Relaxed structures from a DFT study of atomic Si adsorbed on Al-terminated γ-TiAl(110)

They can include metastable forms and reference structures, such as a clean host or a free molecule. Learned potentials proposed many of the starting structures, and made any amorphous part.

A slab (Al48SiTi36), relaxed in rev-vdW-DF2 with the first 48 atoms held:
85
Lattice="12.1905 0 0 -4.0635 11.2331 0 0 0 22.5" pbc="T T F"
Al 0 1.404 6
Al 4.064 1.404 6
Al 8.127 1.404 6
Al 0 4.212 6
Al 4.064 4.212 6
Al 8.127 4.212 6
Al 0 7.021 6
Al 4.064 7.021 6
Al 8.127 7.021 6
Al 0 9.829 6
Al 4.064 9.829 6
Al 8.127 9.829 6
Ti 2.032 0 7.404
Ti 6.095 0 7.404
Ti 10.159 0 7.404
Ti 2.032 2.808 7.404
Ti 6.095 2.808 7.404
Ti 10.159 2.808 7.404
Ti -2.032 5.617 7.404
Ti 2.032 5.617 7.404
Ti 6.095 5.617 7.404
Ti -2.032 8.425 7.404
Ti 2.032 8.425 7.404
Ti 6.095 8.425 7.404
Al 0 1.404 8.808
Al 4.064 1.404 8.808
Al 8.127 1.404 8.808
Al 0 4.212 8.808
Al 4.064 4.212 8.808
Al 8.127 4.212 8.808
Al 0 7.021 8.808
Al 4.064 7.021 8.808
Al 8.127 7.021 8.808
Al 0 9.829 8.808
Al 4.064 9.829 8.808
Al 8.127 9.829 8.808
Ti 2.032 0 10.212
Ti 6.095 0 10.212
Ti 10.159 0 10.212
Ti 2.032 2.808 10.212
Ti 6.095 2.808 10.212
Ti 10.159 2.808 10.212
Ti -2.032 5.617 10.212
Ti 2.032 5.617 10.212
Ti 6.095 5.617 10.212
Ti -2.032 8.425 10.212
Ti 2.032 8.425 10.212
Ti 6.095 8.425 10.212
Al 0 1.414 11.631
Al 4.068 1.4 11.636
Al 8.123 1.402 11.646
Al -0.005 4.217 11.624
Al 4.073 4.214 11.622
Al 8.124 4.201 11.636
Al -0.019 7.03 11.639
Al 4.084 7.034 11.638
Al 8.125 7.021 11.627
Al 0.006 9.819 11.642
Al 4.057 9.824 11.645
Al 8.126 9.839 11.626
Ti 2.038 5.637 12.928
Ti 2.022 0.007 13.032
Ti 10.178 0.015 13.049
Ti 2.041 2.822 13.013
Ti 6.124 5.612 13.049
Ti -2.068 8.434 13.04
Ti 6.129 8.443 13.045
Ti 6.077 2.81 13.063
Ti 10.169 2.822 13.066
Ti 10.123 5.61 13.051
Ti 2.032 8.379 13.111
Ti 2.022 11.216 13.066
Al 0.027 1.435 14.368
Al 4.043 1.416 14.372
Al 8.123 1.405 14.365
Al 8.12 4.2 14.364
Al 0.005 4.268 14.355
Al 4.065 4.263 14.357
Al -0.169 7.044 14.444
Al 4.23 7.045 14.445
Al 8.125 7.026 14.366
Al -0.03 9.833 14.364
Al 4.086 9.84 14.364
Al 8.133 9.851 14.366
Si 2.03 6.351 15.385

A slab (Al48SiTi36), relaxed in rev-vdW-DF2 with the first 48 atoms held:
85
Lattice="12.1905 0 0 -4.0635 11.2331 0 0 0 22.5" pbc="T T F"
Al 0 1.404 6
Al 4.064 1.404 6
Al 8.127 1.404 6
Al 0 4.212 6
Al 4.064 4.212 6
Al 8.127 4.212 6
Al 0 7.021 6
Al 4.064 7.021 6
Al 8.127 7.021 6
Al 0 9.829 6
Al 4.064 9.829 6
Al 8.127 9.829 6
Ti 2.032 0 7.404
Ti 6.095 0 7.404
Ti 10.159 0 7.404
Ti 2.032 2.808 7.404
Ti 6.095 2.808 7.404
Ti 10.159 2.808 7.404
Ti -2.032 5.617 7.404
Ti 2.032 5.617 7.404
Ti 6.095 5.617 7.404
Ti -2.032 8.425 7.404
Ti 2.032 8.425 7.404
Ti 6.095 8.425 7.404
Al 0 1.404 8.808
Al 4.064 1.404 8.808
Al 8.127 1.404 8.808
Al 0 4.212 8.808
Al 4.064 4.212 8.808
Al 8.127 4.212 8.808
Al 0 7.021 8.808
Al 4.064 7.021 8.808
Al 8.127 7.021 8.808
Al 0 9.829 8.808
Al 4.064 9.829 8.808
Al 8.127 9.829 8.808
Ti 2.032 0 10.212
Ti 6.095 0 10.212
Ti 10.159 0 10.212
Ti 2.032 2.808 10.212
Ti 6.095 2.808 10.212
Ti 10.159 2.808 10.212
Ti -2.032 5.617 10.212
Ti 2.032 5.617 10.212
Ti 6.095 5.617 10.212
Ti -2.032 8.425 10.212
Ti 2.032 8.425 10.212
Ti 6.095 8.425 10.212
Al -0.003 1.393 11.636
Al 4.059 1.409 11.625
Al 8.136 1.405 11.622
Al -0.002 4.213 11.627
Al 4.044 4.222 11.64
Al 8.148 4.225 11.638
Al -0.001 7.031 11.626
Al 4.069 7.01 11.642
Al 8.121 7.016 11.645
Al 0 9.839 11.631
Al 4.068 9.825 11.636
Al 8.124 9.827 11.646
Ti 6.101 2.829 12.93
Ti 6.104 0.014 13.014
Ti 10.189 2.804 13.05
Ti -1.997 5.635 13.045
Ti 1.994 5.626 13.04
Ti -2.012 8.44 13.05
Ti 2.021 8.432 13.032
Ti 2.041 0.013 13.066
Ti 10.142 0.002 13.063
Ti 1.995 2.802 13.052
Ti 6.096 5.572 13.11
Ti 6.086 8.408 13.066
Al -0.006 1.391 14.365
Al 4.068 1.46 14.355
Al 8.13 1.455 14.356
Al -0.002 4.218 14.367
Al 3.895 4.236 14.445
Al 8.294 4.236 14.447
Al 0.006 7.043 14.366
Al 4.033 7.024 14.364
Al 8.15 7.031 14.364
Al 4.043 9.841 14.372
Al 8.123 9.829 14.365
Al 0.026 9.86 14.368
Si 6.094 3.552 15.386

A slab (Al48SiTi36), relaxed in rev-vdW-DF2 with the first 48 atoms held:
85
Lattice="12.1905 0 0 -4.0635 11.2331 0 0 0 22.5" pbc="T T F"
Al 0 1.404 6
Al 4.064 1.404 6
Al 8.127 1.404 6
Al 0 4.212 6
Al 4.064 4.212 6
Al 8.127 4.212 6
Al 0 7.021 6
Al 4.064 7.021 6
Al 8.127 7.021 6
Al 0 9.829 6
Al 4.064 9.829 6
Al 8.127 9.829 6
Ti 2.032 0 7.404
Ti 6.095 0 7.404
Ti 10.159 0 7.404
Ti 2.032 2.808 7.404
Ti 6.095 2.808 7.404
Ti 10.159 2.808 7.404
Ti -2.032 5.617 7.404
Ti 2.032 5.617 7.404
Ti 6.095 5.617 7.404
Ti -2.032 8.425 7.404
Ti 2.032 8.425 7.404
Ti 6.095 8.425 7.404
Al 0 1.404 8.808
Al 4.064 1.404 8.808
Al 8.127 1.404 8.808
Al 0 4.212 8.808
Al 4.064 4.212 8.808
Al 8.127 4.212 8.808
Al 0 7.021 8.808
Al 4.064 7.021 8.808
Al 8.127 7.021 8.808
Al 0 9.829 8.808
Al 4.064 9.829 8.808
Al 8.127 9.829 8.808
Ti 2.032 0 10.212
Ti 6.095 0 10.212
Ti 10.159 0 10.212
Ti 2.032 2.808 10.212
Ti 6.095 2.808 10.212
Ti 10.159 2.808 10.212
Ti -2.032 5.617 10.212
Ti 2.032 5.617 10.212
Ti 6.095 5.617 10.212
Ti -2.032 8.425 10.212
Ti 2.032 8.425 10.212
Ti 6.095 8.425 10.212
Al 0.001 1.413 11.636
Al 4.063 1.404 11.635
Al 8.126 1.395 11.635
Al 0.001 4.219 11.633
Al 4.064 4.219 11.631
Al 8.126 4.201 11.626
Al -0.019 7.019 11.64
Al 4.083 7.021 11.64
Al 8.127 7.021 11.624
Al -0.002 9.823 11.63
Al 4.063 9.822 11.632
Al 8.129 9.84 11.626
Ti 2.027 0.007 13.044
Ti 10.17 0.001 13.05
Ti 2.039 2.824 13.039
Ti 6.101 2.801 13.042
Ti 10.146 2.805 13.049
Ti 2.033 5.644 13.046
Ti 6.131 5.601 13.04
Ti 10.122 5.598 13.042
Ti -2.067 8.44 13.041
Ti 2.03 8.398 13.037
Ti 6.132 8.442 13.043
Ti 2.024 11.218 13.037
Al 4.076 9.818 14.349
Al 0.01 1.42 14.362
Al 4.064 1.403 14.366
Al 8.116 1.386 14.362
Al -0.015 4.219 14.35
Al 4.082 4.219 14.351
Al 8.122 4.192 14.363
Al -0.207 7.019 14.443
Al 4.269 7.019 14.443
Al 8.127 7.02 14.36
Al -0.017 9.82 14.351
Al 8.131 9.848 14.363
Si 2.031 7.049 15.386

A slab (Al48SiTi36), relaxed in rev-vdW-DF2 with the first 48 atoms held:
85
Lattice="12.1905 0 0 -4.0635 11.2331 0 0 0 22.5" pbc="T T F"
Al 0 1.404 6
Al 4.064 1.404 6
Al 8.127 1.404 6
Al 0 4.212 6
Al 4.064 4.212 6
Al 8.127 4.212 6
Al 0 7.021 6
Al 4.064 7.021 6
Al 8.127 7.021 6
Al 0 9.829 6
Al 4.064 9.829 6
Al 8.127 9.829 6
Ti 2.032 0 7.404
Ti 6.095 0 7.404
Ti 10.159 0 7.404
Ti 2.032 2.808 7.404
Ti 6.095 2.808 7.404
Ti 10.159 2.808 7.404
Ti -2.032 5.617 7.404
Ti 2.032 5.617 7.404
Ti 6.095 5.617 7.404
Ti -2.032 8.425 7.404
Ti 2.032 8.425 7.404
Ti 6.095 8.425 7.404
Al 0 1.404 8.808
Al 4.064 1.404 8.808
Al 8.127 1.404 8.808
Al 0 4.212 8.808
Al 4.064 4.212 8.808
Al 8.127 4.212 8.808
Al 0 7.021 8.808
Al 4.064 7.021 8.808
Al 8.127 7.021 8.808
Al 0 9.829 8.808
Al 4.064 9.829 8.808
Al 8.127 9.829 8.808
Ti 2.032 0 10.212
Ti 6.095 0 10.212
Ti 10.159 0 10.212
Ti 2.032 2.808 10.212
Ti 6.095 2.808 10.212
Ti 10.159 2.808 10.212
Ti -2.032 5.617 10.212
Ti 2.032 5.617 10.212
Ti 6.095 5.617 10.212
Ti -2.032 8.425 10.212
Ti 2.032 8.425 10.212
Ti 6.095 8.425 10.212
Al -0.002 1.405 11.627
Al 4.044 1.414 11.64
Al 8.148 1.417 11.638
Al -0.001 4.223 11.626
Al 4.07 4.202 11.643
Al 8.12 4.208 11.646
Al 0 7.031 11.631
Al 4.068 7.017 11.636
Al 8.123 7.019 11.647
Al -0.005 9.834 11.624
Al 4.073 9.831 11.622
Al 8.124 9.818 11.636
Ti 6.101 0.021 12.929
Ti 1.995 2.818 13.04
Ti 10.192 2.828 13.045
Ti -2.013 5.633 13.05
Ti 2.022 5.624 13.032
Ti 2.041 8.44 13.013
Ti 6.125 11.229 13.049
Ti 6.096 2.764 13.11
Ti 6.086 5.601 13.066
Ti -2.022 8.439 13.067
Ti 6.078 8.428 13.064
Ti -2.069 11.227 13.051
Al -0.002 1.411 14.367
Al 3.897 1.428 14.445
Al 8.292 1.428 14.447
Al 0.006 4.235 14.366
Al 4.033 4.216 14.364
Al 8.149 4.223 14.365
Al 4.042 7.033 14.372
Al 8.123 7.022 14.366
Al 0.027 7.052 14.368
Al 8.121 9.817 14.365
Al 0.005 9.886 14.355
Al 4.066 9.88 14.357
Si 6.094 0.733 15.387
